Relaxed structures from a DFT study of CH adsorbed on Ru(10-11)

They can include metastable forms and reference structures, such as a clean host or a free molecule. Learned potentials proposed many of the starting structures, and made any amorphous part.

A slab (CHRu56), relaxed in rev-vdW-DF2 with the first 28 atoms held:
58
Lattice="9.7555 0 0 -4.8777 9.4871 0 0 0 22.5" pbc="T T F"
Ru 3.493 0 6
Ru 8.371 1.355 6
Ru 3.493 2.711 6
Ru -1.385 4.066 6
Ru 3.493 5.421 6
Ru -1.385 6.777 6
Ru 3.493 8.132 6
Ru 0.866 0 6.343
Ru 5.743 1.355 6.343
Ru 0.866 2.711 6.343
Ru 5.744 4.066 6.343
Ru 0.866 5.421 6.343
Ru 5.744 6.777 6.343
Ru 0.866 8.132 6.343
Ru 7.241 0 8.058
Ru 2.363 1.355 8.058
Ru 7.241 2.711 8.058
Ru 2.363 4.066 8.058
Ru -2.515 5.421 8.058
Ru 2.363 6.777 8.058
Ru -2.515 8.132 8.058
Ru 4.614 0 8.401
Ru -0.264 1.355 8.401
Ru 4.614 2.711 8.401
Ru -0.264 4.066 8.401
Ru 4.614 5.421 8.401
Ru -0.264 6.777 8.401
Ru 4.614 8.132 8.401
Ru 1.226 0.01 10.134
Ru 6.108 4.07 10.133
Ru 1.228 5.43 10.146
Ru 1.226 8.137 10.143
Ru 6.092 1.36 10.156
Ru 1.217 2.722 10.155
Ru 6.113 6.783 10.161
Ru 3.471 1.372 10.486
Ru 8.349 2.706 10.488
Ru 3.477 4.076 10.496
Ru -1.403 5.421 10.479
Ru 3.478 6.781 10.458
Ru -1.402 8.145 10.479
Ru 3.474 9.485 10.498
Ru 4.994 0.001 12.147
Ru 0.126 1.367 12.144
Ru 5.006 2.714 12.145
Ru 0.119 4.077 12.144
Ru 0.127 6.78 12.131
Ru 5.012 5.455 12.199
Ru 5.009 8.112 12.2
Ru 2.32 0.001 12.424
Ru 7.209 1.36 12.425
Ru 2.333 2.713 12.427
Ru 7.2 4.081 12.423
Ru -2.487 6.786 12.434
Ru 2.354 5.398 12.467
Ru 2.35 8.164 12.463
C 3.718 6.781 13.284
H 3.801 6.779 14.391

A slab (CHRu56), relaxed in rev-vdW-DF2 with the first 28 atoms held:
58
Lattice="9.7555 0 0 -4.8777 9.4871 0 0 0 22.5" pbc="T T F"
Ru 3.493 0 6
Ru 8.371 1.355 6
Ru 3.493 2.711 6
Ru -1.385 4.066 6
Ru 3.493 5.421 6
Ru -1.385 6.777 6
Ru 3.493 8.132 6
Ru 0.866 0 6.343
Ru 5.743 1.355 6.343
Ru 0.866 2.711 6.343
Ru 5.744 4.066 6.343
Ru 0.866 5.421 6.343
Ru 5.744 6.777 6.343
Ru 0.866 8.132 6.343
Ru 7.241 0 8.058
Ru 2.363 1.355 8.058
Ru 7.241 2.711 8.058
Ru 2.363 4.066 8.058
Ru -2.515 5.421 8.058
Ru 2.363 6.777 8.058
Ru -2.515 8.132 8.058
Ru 4.614 0 8.401
Ru -0.264 1.355 8.401
Ru 4.614 2.711 8.401
Ru -0.264 4.066 8.401
Ru 4.614 5.421 8.401
Ru -0.264 6.777 8.401
Ru 4.614 8.132 8.401
Ru 1.224 0.015 10.151
Ru 6.113 1.349 10.165
Ru 1.219 2.717 10.151
Ru 6.11 4.087 10.168
Ru 1.225 5.424 10.152
Ru 6.11 6.781 10.151
Ru 1.233 8.142 10.154
Ru -1.381 5.45 10.446
Ru 3.498 9.467 10.446
Ru 3.485 1.357 10.48
Ru 8.341 2.715 10.484
Ru 3.482 4.074 10.48
Ru 3.473 6.781 10.489
Ru -1.406 8.139 10.488
Ru 0.111 1.356 12.138
Ru 0.114 4.077 12.139
Ru 4.993 5.464 12.148
Ru 0.137 6.775 12.136
Ru 5.017 8.148 12.14
Ru 0.119 9.457 12.146
Ru 4.999 2.718 12.183
Ru 2.353 0.024 12.427
Ru 2.332 2.716 12.413
Ru 2.35 5.411 12.428
Ru -2.531 6.767 12.425
Ru 2.35 8.149 12.431
Ru 7.212 1.347 12.514
Ru 7.214 4.086 12.516
C 6.336 2.718 13.7
H 6.202 2.722 14.793
